Relaxed structures: P63/mmc TaS2(0001) on Pnma NiSi(111)

8 cells of TaS2(0001) on 2 of NiSi(111), with [11-20] along [01-1]; the film is strained by +1.9% and −2.5% in the plane and +0.2% along its normal. The learned potential PET-MAD placed the film on the substrate, for up to three pairs of terminations. DFT then relaxed up to 6 Å on each side of the interface, with the rest of the substrate held and the rest of the film rigid, and the same atoms of each slab alone.

The interface (40 Ni, 32 S, 40 Si and 16 Ta atoms), relaxed in r2SCAN+rVV10:
128
Lattice="-1.8169 6.2264 0 -10.3782 -6.2264 0 0 0 35.84" pbc="T T F"
Si -7.297 -3.519 6.841
Si -3.016 2.707 6.841
Si -9.075 -0.509 7.01
Si -2.977 -0.509 7.01
Si -11.414 0.235 7.021
Si -5.316 0.235 7.021
Ni -7.481 1.145 7.033
Ni -1.384 1.145 7.033
Ni -6.854 -1.359 7.282
Ni -2.573 4.868 7.282
Si -11.106 -2.794 7.412
Si -5.008 -2.794 7.412
Ni -8.95 -2.517 8.149
Ni -4.67 3.71 8.149
Ni -9.808 1.225 8.47
Ni -3.71 1.226 8.47
Si -7.549 1.576 9.214
Si -1.451 1.576 9.214
Ni -11.955 0.023 9.382
Ni -5.857 0.023 9.382
Si -7.253 -1.756 9.528
Si -2.973 4.47 9.528
Si -9.698 -0.771 9.564
Si -3.6 -0.771 9.564
Ni -11.099 -2.508 9.78
Ni -5.002 -2.508 9.78
Si -9.395 -4.035 9.926
Si -5.114 2.192 9.926
Ni -7.161 -3.737 10.699
Ni -2.88 2.489 10.699
Ni -8.01 0.007 10.934
Ni -1.912 0.007 10.934
Si -10.043 -5.916 11.662
Si -5.763 0.31 11.662
Ni -10.151 -1.217 11.873
Ni -4.054 -1.217 11.873
Si -5.462 -2.981 12.016
Si -1.182 3.246 12.016
Si -7.903 -1.977 12.075
Si -3.622 4.249 12.075
Ni -9.312 -3.74 12.218
Ni -5.031 2.486 12.218
Si -9.42 0.959 12.43
Si -3.322 0.959 12.43
Ni -7.156 1.276 13.148
Ni -1.074 1.239 13.161
Ni -6.182 -1.206 13.412
Ni -1.924 4.996 13.458
Si -10.033 -0.909 14.153
Si -3.938 -0.924 14.169
Ni -8.334 -2.452 14.325
Ni -4.049 3.777 14.436
Si -9.73 -4.256 14.502
Si -6.094 -3.192 14.545
Si -5.48 2.036 14.548
Si -1.828 2.977 14.544
Ni -3.234 1.226 14.689
Ni -9.303 1.26 14.687
Si -7.594 -0.247 14.876
Si -1.495 -0.279 15.021
Ni -11.402 0.004 15.736
Ni -5.369 0.038 15.673
Ni -10.487 -2.5 15.824
Ni -4.424 -2.401 15.927
Si -8.23 -2.031 16.564
Ni -6.485 -3.599 16.756
Ni -2.24 2.51 16.794
Si -4.067 3.992 16.808
Si -3.592 0.724 16.927
Si -10.442 -4.464 17.011
Si -9.722 0.942 17.036
Ni -7.556 0.135 17.102
Si -6.056 1.837 17.069
Si -1.609 4.603 17.277
Ni -1.409 -0.058 17.368
Si -5.956 -1.525 17.532
Ni -9.914 -1.134 17.801
Ni -8.798 -3.503 18.127
Ni -3.773 -1.122 18.161
Ni -4.239 2.289 18.462
S -1.262 -0.294 19.743
S -2.227 2.764 19.746
S -6.856 -1.94 19.825
S -4.619 0.365 19.8
S -7.84 1.14 19.839
S -5.542 3.534 19.837
S -10.222 -1.105 19.904
S -9.318 -4.311 19.986
Ta -5.549 -3.28 21.407
Ta -8.763 -2.436 21.42
Ta -3.11 -0.853 21.376
Ta -6.474 -0.095 21.425
Ta -0.897 1.495 21.398
Ta -4.046 2.252 21.376
Ta -1.777 4.538 21.356
Ta -9.618 0.689 21.48
S -10.251 -1.175 22.917
S -1.292 -0.355 22.926
S -4.552 0.408 22.901
S -5.467 3.537 22.907
S -9.342 -4.27 22.952
S -6.917 -1.945 22.96
S -7.804 1.179 23.038
S -2.253 2.766 22.966
S -7.471 -3.777 25.916
S -10.747 -2.999 25.916
S -5.103 -1.443 25.916
S -8.379 -0.664 25.916
S -11.655 0.114 25.916
S -2.736 0.892 25.916
S -6.012 1.671 25.916
S -3.644 4.005 25.916
Ta -5.603 -3.272 27.466
Ta -8.879 -2.493 27.466
Ta -3.236 -0.937 27.466
Ta -6.512 -0.158 27.466
Ta -9.787 0.62 27.466
Ta -0.868 1.398 27.466
Ta -4.144 2.176 27.466
Ta -1.777 4.511 27.466
S -7.474 -3.781 29.029
S -10.75 -3.003 29.029
S -5.107 -1.446 29.029
S -8.383 -0.668 29.029
S -11.659 0.111 29.029
S -2.739 0.889 29.029
S -6.015 1.667 29.029
S -3.648 4.002 29.029

The strained slab of P63/mmc TaS2(0001) alone (32 S and 16 Ta atoms), relaxed in r2SCAN+rVV10:
48
Lattice="-1.8169 6.2264 0 -10.3782 -6.2264 0 0 0 22.4" pbc="T T F"
S -9.292 -4.246 6.591
S -6.924 -1.911 6.592
S -10.201 -1.132 6.591
S -1.281 -0.354 6.591
S -4.557 0.424 6.591
S -7.834 1.202 6.59
S -2.191 2.759 6.591
S -5.466 3.538 6.591
Ta -5.518 -3.201 8.152
Ta -8.795 -2.422 8.152
Ta -3.151 -0.865 8.152
Ta -6.428 -0.085 8.152
Ta -9.703 0.691 8.152
Ta -0.784 1.471 8.152
Ta -4.062 2.247 8.152
Ta -1.691 4.582 8.152
S -9.292 -4.245 9.706
S -6.924 -1.91 9.705
S -10.2 -1.132 9.706
S -1.281 -0.354 9.705
S -4.557 0.424 9.706
S -7.834 1.203 9.706
S -2.191 2.759 9.706
S -5.466 3.538 9.706
S -7.448 -3.733 12.695
S -10.724 -2.955 12.695
S -5.08 -1.399 12.695
S -8.356 -0.62 12.695
S -11.632 0.158 12.695
S -2.713 0.936 12.695
S -5.989 1.715 12.695
S -3.622 4.05 12.695
Ta -5.58 -3.228 14.245
Ta -8.856 -2.449 14.245
Ta -3.213 -0.893 14.245
Ta -6.489 -0.114 14.245
Ta -9.765 0.664 14.245
Ta -0.845 1.442 14.245
Ta -4.121 2.22 14.245
Ta -1.754 4.555 14.245
S -7.451 -3.737 15.807
S -10.727 -2.958 15.807
S -5.084 -1.402 15.807
S -8.36 -0.624 15.807
S -11.636 0.155 15.807
S -2.716 0.933 15.807
S -5.992 1.711 15.807
S -3.625 4.046 15.807

The interface (40 Ni, 32 S, 40 Si and 16 Ta atoms), relaxed in r2SCAN+rVV10:
128
Lattice="-1.8169 6.2264 0 -10.3782 -6.2264 0 0 0 35.84" pbc="T T F"
Ni -9.456 0.942 6.75
Ni -3.358 0.942 6.75
Si -7.289 1.406 7.04
Si -1.191 1.406 7.04
Si -9.49 -1.181 7.226
Si -3.392 -1.181 7.226
Si -7.159 -1.802 7.368
Ni -11.68 -0.158 7.359
Ni -5.582 -0.158 7.359
Si -2.879 4.424 7.368
Ni -11.074 -2.674 7.621
Ni -4.977 -2.674 7.621
Si -9.272 -4.088 7.696
Si -4.991 2.139 7.696
Ni -7.065 -3.776 8.557
Ni -2.784 2.45 8.557
Ni -7.956 -0.041 8.767
Ni -1.859 -0.041 8.767
Si -10.022 -5.918 9.518
Si -5.741 0.308 9.518
Ni -10.119 -1.226 9.664
Ni -4.021 -1.226 9.664
Si -5.419 -2.979 9.876
Si -7.876 -2.02 9.88
Si -1.138 3.247 9.876
Si -3.595 4.207 9.88
Ni -9.286 -3.768 10.048
Ni -5.005 2.459 10.048
Si -9.393 0.918 10.238
Si -3.295 0.918 10.238
Ni -7.161 1.245 10.992
Ni -1.063 1.245 10.992
Ni -6.186 -1.236 11.255
Ni -1.905 4.991 11.255
Si -10.043 -0.939 11.963
Si -3.946 -0.939 11.963
Ni -8.334 -2.466 12.174
Ni -4.054 3.76 12.174
Si -9.743 -4.23 12.317
Si -5.462 1.997 12.317
Si -6.086 -3.226 12.376
Si -1.805 3 12.376
Ni -9.312 1.237 12.519
Ni -3.214 1.237 12.519
Si -7.603 -0.291 12.731
Si -1.505 -0.291 12.731
Ni -11.463 0.001 13.447
Ni -5.35 0.008 13.444
Ni -10.469 -2.478 13.723
Ni -4.383 -2.449 13.715
Si -8.203 -2.145 14.472
Si -3.946 4.065 14.475
Ni -6.502 -3.701 14.689
Ni -2.247 2.524 14.663
Si -9.737 0.728 14.791
Si -3.644 0.737 14.81
Si -6.075 1.77 14.79
Si -10.408 -4.481 14.865
Ni -7.5 0.006 14.968
Ni -1.417 -0.006 15.015
Si -5.778 -1.495 15.245
Si -1.476 4.71 15.233
Ni -3.536 -1.255 16.018
Ni -8.711 -3.708 16.12
Ni -9.56 -1.215 16.068
Ni -4.402 2.536 16.194
Si -6.479 -3.425 16.994
Ni -6.523 1.364 16.958
Si -2.201 2.827 16.988
Ni -10.773 -4.87 17.208
Si -10.404 0.574 17.235
Si -4.275 0.569 17.264
Si -1.948 -0.236 17.422
Ni -1.499 5.056 17.445
Ni -5.798 -1.094 17.476
Si -8.064 -0.05 17.625
Si -10.219 -2.74 17.673
Si -5.993 3.405 17.76
Ni -8.087 -2.246 17.989
Ni -3.777 3.894 18.269
S -10.239 -4.803 19.943
S -11.117 -1.676 19.909
S -5.501 -0.235 19.907
S -3.103 2.238 19.918
S -2.179 -0.904 19.977
S -8.717 0.61 19.982
S -6.411 2.97 20.011
S -7.872 -2.488 20.073
Ta -8.39 -4.362 21.549
Ta -3.657 0.387 21.481
Ta -6.841 1.087 21.519
Ta -1.265 2.71 21.502
Ta -2.131 5.848 21.524
Ta -5.976 -1.968 21.582
Ta -9.299 -1.163 21.569
Ta -4.502 3.459 21.552
S -2.221 -0.896 23.032
S -10.251 -4.798 23.09
S -7.875 -2.499 23.075
S -11.156 -1.705 23.07
S -5.447 -0.152 23.092
S -8.724 0.646 23.082
S -3.11 2.181 23.061
S -6.377 2.938 23.067
S -6.417 -3.743 26.023
S -9.693 -2.964 26.023
S -4.05 -1.408 26.023
S -7.326 -0.629 26.023
S -10.601 0.149 26.023
S -1.682 0.927 26.023
S -4.958 1.705 26.023
S -2.591 4.04 26.023
Ta -8.285 -4.248 27.573
Ta -5.918 -1.914 27.573
Ta -9.193 -1.135 27.573
Ta -3.55 0.421 27.573
Ta -6.826 1.2 27.573
Ta -1.183 2.756 27.573
Ta -4.458 3.534 27.573
Ta -2.091 5.869 27.573
S -6.414 -3.739 29.136
S -9.69 -2.961 29.136
S -4.046 -1.404 29.136
S -7.322 -0.626 29.136
S -10.598 0.152 29.136
S -1.679 0.931 29.136
S -4.955 1.709 29.136
S -2.587 4.044 29.136

The interface (40 Ni, 32 S, 40 Si and 16 Ta atoms), relaxed in r2SCAN+rVV10:
128
Lattice="-1.8169 6.2264 0 -10.3782 -6.2264 0 0 0 35.84" pbc="T T F"
Ni -8.777 -2.72 6.587
Ni -4.497 3.507 6.587
Ni -9.526 1.095 6.984
Ni -3.429 1.095 6.984
Si -7.372 1.474 7.347
Si -1.274 1.474 7.347
Si -9.616 -0.974 7.647
Si -3.518 -0.974 7.647
Si -7.139 -1.815 7.702
Ni -11.773 -0.115 7.715
Ni -5.676 -0.114 7.715
Si -2.858 4.412 7.702
Ni -11.08 -2.628 8.003
Ni -4.982 -2.628 8.003
Si -9.352 -4.158 8.139
Si -5.072 2.069 8.139
Ni -7.066 -3.778 8.94
Ni -2.785 2.448 8.94
Ni -7.985 -0.042 9.068
Ni -1.888 -0.042 9.068
Si -10.041 -5.943 9.905
Si -5.761 0.284 9.905
Ni -10.118 -1.222 10.044
Ni -4.02 -1.222 10.044
Si -5.418 -2.979 10.24
Si -7.874 -2.006 10.233
Si -1.138 3.248 10.24
Si -3.593 4.221 10.233
Ni -9.283 -3.766 10.413
Ni -5.003 2.46 10.413
Si -9.387 0.916 10.603
Si -3.289 0.916 10.603
Ni -7.167 1.246 11.359
Ni -1.069 1.246 11.359
Ni -6.188 -1.239 11.627
Ni -1.907 4.987 11.627
Si -10.043 -0.939 12.332
Si -3.946 -0.939 12.332
Ni -8.334 -2.466 12.543
Ni -4.054 3.76 12.543
Si -9.743 -4.23 12.687
Si -6.086 -3.226 12.746
Si -5.462 1.997 12.687
Si -1.805 3 12.746
Ni -9.312 1.237 12.889
Ni -3.214 1.237 12.889
Si -7.621 -0.314 13.061
Si -1.504 -0.283 13.102
Ni -11.443 -0.008 13.847
Ni -5.356 0.006 13.824
Ni -10.472 -2.499 14.114
Ni -4.389 -2.44 14.096
Si -3.962 4.125 14.826
Si -8.206 -2.259 14.878
Ni -2.244 2.544 14.972
Ni -6.468 -3.738 15.118
Si -9.716 0.644 15.197
Si -3.656 0.822 15.167
Si -6.037 1.782 15.165
Si -10.329 -4.479 15.312
Ni -7.486 0.013 15.275
Ni -1.403 0.057 15.38
Si -5.806 -1.506 15.618
Si -1.498 4.653 15.664
Ni -9.604 -1.392 16.428
Ni -3.541 -1.075 16.419
Ni -4.38 2.658 16.55
Ni -8.557 -3.918 16.656
Ni -6.522 1.536 17.347
Si -2.15 2.437 17.272
Si -6.515 -3.234 17.438
Si -3.397 5.274 17.433
Si -7.929 -0.197 17.5
Ni -0.358 1.018 17.746
Si -4.324 0.798 17.833
Ni -5.829 -1.004 17.86
Si -10.304 0.252 17.938
Si -5.891 3.659 18.019
Ni -1.358 4.535 17.951
Si -9.927 -3.039 18.098
S -3.318 -1.814 20.064
S -6.468 -0.908 20.105
S -0.875 0.736 20.063
S -4.205 1.343 20.089
S -7.523 2.188 20.147
S -1.78 3.894 20.121
S -9.019 -3.142 20.162
S -9.91 -0.035 20.189
Ta -2.714 0.145 21.622
Ta -3.656 3.232 21.626
Ta -7.513 -4.461 21.733
Ta -10.873 -3.724 21.716
Ta -5.192 -2.273 21.719
Ta -8.386 -1.335 21.682
Ta -11.788 -0.539 21.739
Ta -6.109 0.924 21.689
S -3.267 -1.7 23.142
S -8.972 -3.16 23.208
S -6.546 -0.9 23.243
S -9.857 -0.087 23.226
S -4.177 1.397 23.157
S -1.877 3.81 23.234
S -0.986 0.7 23.281
S -7.485 2.191 23.305
S -9.478 -5.077 26.175
S -7.111 -2.742 26.175
S -10.387 -1.963 26.175
S -4.743 -0.407 26.175
S -8.019 0.372 26.175
S -2.376 1.928 26.175
S -5.652 2.706 26.175
S -3.284 5.041 26.175
Ta -10.886 -3.792 27.725
Ta -5.243 -2.236 27.725
Ta -8.519 -1.458 27.725
Ta -11.795 -0.679 27.725
Ta -2.875 0.099 27.725
Ta -6.151 0.877 27.725
Ta -9.427 1.656 27.725
Ta -3.784 3.212 27.725
S -9.481 -5.08 29.287
S -7.114 -2.745 29.287
S -10.39 -1.967 29.287
S -4.747 -0.41 29.287
S -8.022 0.368 29.287
S -2.379 1.925 29.287
S -5.655 2.703 29.287
S -3.288 5.038 29.287
